Relaxed surfaces of Sr5Rh14B10 (Fmmm)

Miller indices refer to the conventional cell with roughly a = 5.6 Å, b = 9.8 Å, c = 28.9 Å. A slab's termination, or an adsorbate's site, needn't be the most stable one. Unless it was free, the lattice is the bulk crystal's, which may come from another functional.

A (010) slab (20 B, 28 Rh and 10 Sr atoms), relaxed in r2SCAN with the first 29 atoms held:
58
Lattice="5.607 0 0 2.8035 14.4164 0 0 0 23.6401" pbc="T T F"
B 2.804 5.798 6.668
B 5.607 8.619 6.668
B 2.804 0 6.856
B 2.804 2.928 6.942
B 5.607 11.489 6.942
Rh 1.402 7.208 7.209
Rh 4.205 7.208 7.209
Rh 1.4 1.451 7.281
Rh 4.207 1.451 7.281
Rh 1.403 4.38 7.269
Rh 4.204 4.38 7.269
Rh 4.206 10.036 7.269
Rh 7.008 10.036 7.269
Rh 4.203 12.965 7.281
Rh 7.011 12.965 7.281
B 0 0 8.118
B 5.607 2.923 8.112
B 5.607 5.871 8.091
B 2.804 8.546 8.091
B 2.804 11.493 8.112
Sr 2.804 0 9.754
Rh 5.607 1.457 9.754
Sr 2.804 3.01 9.754
Rh 5.607 4.401 9.754
Sr 2.804 6.088 9.754
Sr 5.607 8.329 9.754
Rh 2.804 10.015 9.754
Sr 5.607 11.407 9.754
Rh 2.804 12.96 9.754
B 0 0 11.422
B 5.607 2.921 11.397
B 5.607 5.829 11.433
B 2.804 8.587 11.433
B 2.804 11.495 11.397
Rh 1.403 1.471 12.188
Rh 4.203 1.47 12.187
Rh 1.4 4.384 12.191
Rh 4.207 4.385 12.191
Rh 4.203 10.032 12.191
Rh 7.011 10.032 12.191
Rh 4.207 12.946 12.187
Rh 7.007 12.946 12.188
Rh 1.402 7.208 12.292
Rh 4.205 7.208 12.293
B 2.803 5.839 13.13
B 5.607 8.577 13.13
B 2.804 0 13.152
B 2.804 2.976 13.206
B 5.607 11.44 13.206
Sr 0 0 14.564
Rh 2.804 1.483 14.586
Sr 5.607 3.076 14.568
Rh 2.803 4.532 14.627
Rh 5.607 9.884 14.627
Sr 2.803 11.34 14.568
Rh 5.607 12.933 14.586
Sr 5.607 6.216 14.913
Sr 2.803 8.201 14.913

A (010) slab (20 B, 28 Rh and 10 Sr atoms), relaxed in r2SCAN with the first 29 atoms held:
58
Lattice="5.607 0 0 2.8035 14.4164 0 0 0 23.6401" pbc="T T F"
Sr 5.607 6.223 6.293
Sr 2.804 8.193 6.293
Rh 2.804 1.484 6.528
Sr 5.607 3.077 6.526
Rh 2.804 4.563 6.513
Rh 5.607 9.854 6.513
Sr 2.804 11.34 6.526
Rh 5.607 12.932 6.528
Sr 0 0 6.557
B 2.804 2.971 7.916
B 5.607 11.446 7.916
B 2.804 0 7.972
B 2.804 5.838 8.053
B 5.607 8.578 8.053
Rh 1.402 1.463 8.918
Rh 4.205 1.463 8.918
Rh 1.402 4.369 8.918
Rh 4.205 4.369 8.918
Rh 1.402 7.208 8.918
Rh 4.205 7.208 8.918
Rh 4.205 10.048 8.918
Rh 7.009 10.048 8.918
Rh 4.205 12.954 8.918
Rh 7.009 12.954 8.918
B 0 0 9.746
B 5.607 5.815 9.749
B 2.804 8.601 9.749
B 5.607 2.915 9.754
B 2.804 11.501 9.754
Sr 2.804 0 11.338
Sr 2.804 3.019 11.307
Sr 5.607 11.397 11.307
Rh 5.607 1.47 11.37
Rh 5.607 4.43 11.406
Sr 2.804 6.108 11.444
Sr 5.607 8.308 11.444
Rh 2.804 9.987 11.406
Rh 2.804 12.947 11.37
B 0 0 13.003
B 5.607 2.929 13.026
B 2.804 11.487 13.026
B 5.607 5.874 13.079
B 2.804 8.542 13.079
Rh 1.4 1.448 13.83
Rh 4.207 1.448 13.83
Rh 4.203 12.969 13.83
Rh 7.011 12.969 13.83
Rh 1.404 4.379 13.878
Rh 4.203 4.379 13.878
Rh 4.208 10.037 13.878
Rh 7.006 10.037 13.878
Rh 1.402 7.208 13.975
Rh 4.205 7.208 13.975
B 2.804 2.923 14.14
B 5.607 11.494 14.14
B 2.804 0 14.263
B 2.804 5.79 14.506
B 5.607 8.626 14.506

A (010) slab with CO added as an adsorbate (20 B, 1 C, 1 O, 28 Rh and 10 Sr atoms), relaxed in r2SCAN with the first 29 atoms held:
60
Lattice="5.607 0 0 2.8035 14.4164 0 0 0 23.6401" pbc="T T F"
B 2.804 5.798 6.668
B 5.607 8.619 6.668
B 2.804 0 6.856
B 2.804 2.928 6.942
B 5.607 11.489 6.942
Rh 1.402 7.208 7.209
Rh 4.205 7.208 7.209
Rh 1.4 1.451 7.281
Rh 4.207 1.451 7.281
Rh 1.403 4.38 7.269
Rh 4.204 4.38 7.269
Rh 4.206 10.036 7.269
Rh 7.008 10.036 7.269
Rh 4.203 12.965 7.281
Rh 7.011 12.965 7.281
B 0 0 8.118
B 5.607 2.923 8.112
B 5.607 5.871 8.091
B 2.804 8.546 8.091
B 2.804 11.493 8.112
Sr 2.804 0 9.754
Rh 5.607 1.457 9.754
Sr 2.804 3.01 9.754
Rh 5.607 4.401 9.754
Sr 2.804 6.088 9.754
Sr 5.607 8.329 9.754
Rh 2.804 10.015 9.754
Sr 5.607 11.407 9.754
Rh 2.804 12.96 9.754
B 0.001 0.005 11.404
B 5.611 2.925 11.396
B 5.615 5.823 11.423
B 2.806 8.586 11.441
B 2.8 11.492 11.389
Rh 1.404 1.47 12.179
Rh 4.204 1.472 12.18
Rh 1.406 4.384 12.2
Rh 4.218 4.387 12.194
Rh 4.198 10.037 12.245
Rh 7.008 10.037 12.233
Rh 4.197 12.941 12.185
Rh 7.009 12.945 12.183
Rh 1.412 7.201 12.293
Rh 4.204 7.197 12.29
B 5.607 8.566 13.047
B 5.605 11.498 13.128
B 2.806 2.964 13.174
B 2.812 5.82 13.154
B 5.607 14.409 13.151
Sr 5.604 0 14.539
Rh 2.799 1.48 14.575
Sr 5.607 3.065 14.58
Rh 2.838 4.473 14.631
Sr 2.773 11.343 14.622
Rh 5.597 12.926 14.585
Rh 5.607 9.84 14.672
Sr 5.716 6.207 14.923
Sr 2.884 8.15 14.956
C 5.983 8.817 16.117
O 6.442 7.914 16.804

A (010) slab (20 B, 28 Rh and 10 Sr atoms), relaxed in HSE06+D4 with the first 29 atoms held:
58
Lattice="5.607 0 0 2.8035 14.4164 0 0 0 23.6401" pbc="T T F"
B 2.804 5.798 6.668
B 5.607 8.619 6.668
B 2.804 0 6.856
B 2.804 2.928 6.942
B 5.607 11.489 6.942
Rh 1.402 7.208 7.209
Rh 4.205 7.208 7.209
Rh 1.4 1.451 7.281
Rh 4.207 1.451 7.281
Rh 1.403 4.38 7.269
Rh 4.204 4.38 7.269
Rh 4.206 10.036 7.269
Rh 7.008 10.036 7.269
Rh 4.203 12.965 7.281
Rh 7.011 12.965 7.281
B 0 0 8.118
B 5.607 2.923 8.112
B 5.607 5.871 8.091
B 2.804 8.546 8.091
B 2.804 11.493 8.112
Sr 2.804 0 9.754
Rh 5.607 1.457 9.754
Sr 2.804 3.01 9.754
Rh 5.607 4.401 9.754
Sr 2.804 6.088 9.754
Sr 5.607 8.329 9.754
Rh 2.804 10.015 9.754
Sr 5.607 11.407 9.754
Rh 2.804 12.96 9.754
B 5.606 2.914 11.341
B 2.804 11.502 11.341
B 0 0 11.366
B 5.607 5.816 11.38
B 2.803 8.6 11.38
Rh 1.396 1.468 12.142
Rh 4.211 1.468 12.144
Rh 1.391 4.378 12.144
Rh 4.215 4.379 12.143
Rh 4.196 10.038 12.143
Rh 7.02 10.039 12.144
Rh 4.2 12.949 12.144
Rh 7.014 12.949 12.142
Rh 1.402 7.208 12.213
Rh 4.205 7.208 12.214
B 2.804 0 13.045
B 2.805 5.803 12.999
B 5.606 8.614 12.999
B 2.802 2.953 13.099
B 5.608 11.464 13.099
Sr 0 0 14.449
Rh 2.8 1.477 14.492
Sr 5.604 3.062 14.473
Rh 2.801 4.508 14.514
Rh 5.609 9.908 14.514
Sr 2.807 11.355 14.473
Rh 5.61 12.939 14.492
Sr 5.608 6.198 14.736
Sr 2.802 8.218 14.736

A (010) slab with CO added as an adsorbate (20 B, 1 C, 1 O, 28 Rh and 10 Sr atoms), relaxed in HSE06+D4 with the first 29 atoms held:
60
Lattice="5.607 0 0 2.8035 14.4164 0 0 0 23.6401" pbc="T T F"
B 2.804 5.798 6.668
B 5.607 8.619 6.668
B 2.804 0 6.856
B 2.804 2.928 6.942
B 5.607 11.489 6.942
Rh 1.402 7.208 7.209
Rh 4.205 7.208 7.209
Rh 1.4 1.451 7.281
Rh 4.207 1.451 7.281
Rh 1.403 4.38 7.269
Rh 4.204 4.38 7.269
Rh 4.206 10.036 7.269
Rh 7.008 10.036 7.269
Rh 4.203 12.965 7.281
Rh 7.011 12.965 7.281
B 0 0 8.118
B 5.607 2.923 8.112
B 5.607 5.871 8.091
B 2.804 8.546 8.091
B 2.804 11.493 8.112
Sr 2.804 0 9.754
Rh 5.607 1.457 9.754
Sr 2.804 3.01 9.754
Rh 5.607 4.401 9.754
Sr 2.804 6.088 9.754
Sr 5.607 8.329 9.754
Rh 2.804 10.015 9.754
Sr 5.607 11.407 9.754
Rh 2.804 12.96 9.754
B 5.606 2.92 11.339
B 2.807 11.495 11.342
B 5.601 5.811 11.372
B 2.801 8.604 11.398
B 2.804 14.413 11.35
Rh 1.395 1.468 12.136
Rh 4.212 1.469 12.136
Rh 4.2 12.945 12.14
Rh 7.022 12.944 12.142
Rh 1.385 4.382 12.151
Rh 4.211 4.381 12.154
Rh 1.402 7.198 12.213
Rh 4.198 7.203 12.216
Rh 4.2 10.045 12.176
Rh 7.019 10.046 12.183
B 5.608 8.597 12.933
B 2.798 5.791 13.035
B 5.612 11.504 13.038
B 5.607 14.405 13.043
B 2.803 2.942 13.069
Sr 5.606 0 14.422
Rh 2.806 1.472 14.48
Sr 5.61 3.056 14.485
Rh 2.777 4.443 14.523
Sr 2.83 11.357 14.544
Rh 5.614 12.932 14.494
Rh 5.608 9.855 14.57
Sr 2.739 8.189 14.747
Sr 5.511 6.211 14.754
C 5.215 8.829 15.997
O 4.758 7.923 16.66
